Relaxed structures: P21/m Ir4Si5(100) on Im-3m W(100)

2 cells of Ir4Si5(100) on 9 of W(100), with [010] along [02-1]; the film is strained by +4.3% and −3.4% in the plane and +0.5% along its normal. The learned potential PET-MAD placed the film on the substrate, for up to three pairs of terminations. DFT then relaxed up to 6 Å on each side of the interface, with the rest of the substrate held and the rest of the film rigid, and the same atoms of each slab alone.

The interface (32 Ir, 40 Si and 72 W atoms), relaxed in r2SCAN+rVV10:
144
Lattice="3.1589 6.3177 0 -12.6354 3.1589 0 0 0 38.4" pbc="T T F"
W -4.732 1.579 7.571
W -1.573 1.579 7.571
W -11.05 4.738 7.571
W -7.891 4.738 7.571
W -4.732 4.738 7.571
W -1.573 4.738 7.571
W 1.586 4.738 7.571
W -7.891 7.897 7.571
W -4.732 7.897 7.571
W -12.633 3.159 8.966
W -9.474 3.159 8.966
W -6.315 3.159 8.966
W -3.156 3.159 8.966
W 0.002 3.159 8.966
W -9.474 6.318 8.966
W -6.315 6.318 8.966
W -3.156 6.318 8.966
W 0.002 6.318 8.966
W -4.738 1.579 10.617
W -1.579 1.579 10.617
W -11.056 4.738 10.617
W -7.897 4.738 10.617
W -4.738 4.738 10.617
W -1.579 4.738 10.617
W 1.58 4.738 10.617
W -7.897 7.897 10.617
W -4.738 7.897 10.617
W 0 0 12.16
W -9.476 3.159 12.16
W -6.318 3.159 12.16
W -3.159 3.159 12.16
W 0 3.159 12.16
W -9.477 6.318 12.16
W -6.318 6.318 12.16
W -3.159 6.318 12.16
W 0 6.318 12.16
W -4.735 1.58 13.748
W -1.575 1.569 13.75
W -11.05 4.737 13.763
W -7.897 4.742 13.754
W -4.743 4.748 13.754
W -1.576 4.73 13.754
W 1.583 4.735 13.756
W -7.895 7.899 13.764
W -4.74 7.902 13.766
W 0.009 3.144 15.316
W -9.479 3.163 15.331
W -6.327 3.163 15.318
W -3.159 3.16 15.283
W -9.48 6.322 15.312
W -6.334 6.343 15.335
W -3.164 6.315 15.298
W 0.005 6.313 15.334
W 3.159 6.316 15.345
W -4.736 1.591 16.883
W -1.581 1.55 16.9
W -7.883 4.749 16.891
W -1.544 4.72 16.89
W 1.559 4.74 16.913
W -4.741 4.773 16.879
W -11.021 4.713 16.951
W -7.902 7.94 16.962
W -4.734 7.881 16.95
W -3.175 3.152 18.306
W 0.061 3.059 18.438
W -3.068 6.303 18.365
W -9.514 6.368 18.397
W -9.36 3.166 18.506
W -6.393 3.257 18.466
W 2.987 6.349 18.545
W -6.461 6.361 18.491
W 0.167 6.243 18.678
Si -4.716 1.719 19.595
Si -1.516 4.447 19.608
Ir -4.804 4.909 19.795
Si -10.871 4.934 19.878
Si -8.228 7.833 19.897
Ir -4.609 7.687 20.098
Ir 1.594 4.306 20.849
Ir -8.502 5.675 20.961
Ir -2.083 6.208 21.013
Ir -0.247 1.071 21.094
Ir -10.107 3.012 21.086
Ir -3.21 2.993 21.055
Si -7.701 3.414 21.417
Si -6.172 6.358 21.425
Si -5.131 4.026 21.963
Si -0.283 5.262 22.225
Si -3.807 7.218 22.286
Si 0.547 2.851 22.377
Si 2.072 5.842 22.523
Si -4.369 1.515 22.556
Si -1.817 2.05 22.644
Si -2.816 4.689 22.703
Si -9.594 6.514 22.931
Si -11.314 3.451 23.104
Ir -7.259 7.254 23.38
Ir -6.313 2.737 23.468
Ir -8.885 4.037 23.462
Ir -4.861 5.668 23.581
Ir -1.037 3.816 24.071
Ir 0.421 6.732 24.103
Ir -11.161 5.429 24.481
Ir -9.589 8.432 24.528
Si -7.11 5.141 24.586
Si -5.487 8.273 24.602
Si -4.658 1.715 25.084
Si -3.07 4.855 25.155
Si -0.707 1.385 25.401
Si 0.872 4.543 25.401
Ir -5.222 4.045 25.841
Si -9.331 4.29 25.83
Ir -3.642 7.204 25.841
Si -7.751 7.448 25.83
Ir -2.653 2.528 26.418
Ir -1.073 5.687 26.418
Ir -11.623 3.609 26.875
Ir -10.044 6.768 26.875
Ir -7.531 5.344 26.994
Ir -5.952 8.503 26.994
Si -6.765 2.877 27.355
Si -5.186 6.036 27.355
Si -0.971 1.564 27.922
Si -4.277 3.501 27.897
Si 0.608 4.723 27.922
Si -2.697 6.66 27.897
Si -3.5 1.02 28.207
Si -1.92 4.178 28.207
Si -11.129 5.337 28.279
Si -9.549 8.496 28.279
Si -10.262 2.83 29.013
Si -8.682 5.989 29.013
Ir -5.431 2.106 29.297
Ir -3.851 5.265 29.297
Ir -7.924 3.546 29.377
Ir -6.345 6.705 29.377
Ir -0.203 3.166 29.503
Ir 1.376 6.325 29.503
Si -6.031 4.542 30.221
Si -4.452 7.7 30.221
Ir -10.317 4.846 30.35
Ir -8.737 8.005 30.35
Si 0.121 0.868 30.846
Si 1.7 4.027 30.846

The strained slab of P21/m Ir4Si5(100) alone (32 Ir and 40 Si atoms), relaxed in r2SCAN+rVV10:
72
Lattice="3.1589 6.3177 0 -12.6354 3.1589 0 0 0 25.6" pbc="T T F"
Si -5.493 2.38 7.284
Si -3.336 5.151 7.293
Ir -4.271 7.383 7.585
Ir -5.708 4.723 7.727
Si -10.448 5.128 7.69
Si -8.447 8.023 7.872
Ir -3.411 2.993 8.503
Ir -1.643 6.444 8.459
Ir -9.766 3.003 8.579
Ir -8.354 5.668 8.585
Si -6.336 6.919 8.618
Ir 0.213 0.969 8.701
Ir 1.973 4.276 8.68
Si -7.404 3.381 8.913
Si -3.494 7.197 9.695
Si -5.017 4.117 9.789
Si -0.017 5.318 9.781
Si -1.659 2.088 9.855
Si 0.755 2.798 10.003
Si -2.528 4.723 10.002
Si -4.154 1.544 10.222
Si 2.313 5.956 10.191
Si -10.963 3.416 10.63
Si -9.369 6.532 10.623
Ir -7.014 7.248 10.932
Ir -8.588 4.069 11.027
Ir -6.13 2.619 11.093
Ir -4.437 5.792 11.164
Ir -0.857 3.765 11.511
Ir 0.697 6.87 11.658
Si -6.783 5.16 12.134
Ir -10.933 5.387 12.083
Si -5.234 8.269 12.144
Ir -9.306 8.506 12.14
Si -2.793 4.864 12.627
Si -4.412 1.727 12.703
Si -0.456 1.402 12.962
Si 1.124 4.561 12.962
Ir -4.97 4.062 13.403
Si -9.079 4.307 13.392
Ir -3.391 7.221 13.403
Si -7.5 7.466 13.392
Ir -2.401 2.546 13.979
Ir -0.822 5.704 13.979
Ir -11.372 3.626 14.437
Ir -9.792 6.785 14.437
Ir -7.28 5.361 14.556
Ir -5.7 8.52 14.556
Si -6.514 2.894 14.916
Si -4.934 6.053 14.916
Si -0.72 1.582 15.484
Si -4.025 3.518 15.458
Si 0.86 4.74 15.484
Si -2.446 6.677 15.458
Si -3.248 1.037 15.769
Si -1.669 4.196 15.769
Si -10.877 5.354 15.841
Si -9.298 8.513 15.841
Si -10.01 2.848 16.574
Si -8.431 6.006 16.574
Ir -5.179 2.123 16.859
Ir -7.673 3.563 16.938
Ir -3.599 5.282 16.859
Ir -6.093 6.722 16.938
Ir 0.048 3.183 17.064
Ir 1.628 6.342 17.064
Si -5.78 4.559 17.783
Si -4.2 7.717 17.783
Ir -10.065 4.864 17.912
Ir -8.486 8.022 17.912
Si 0.372 0.886 18.407
Si 1.952 4.044 18.407
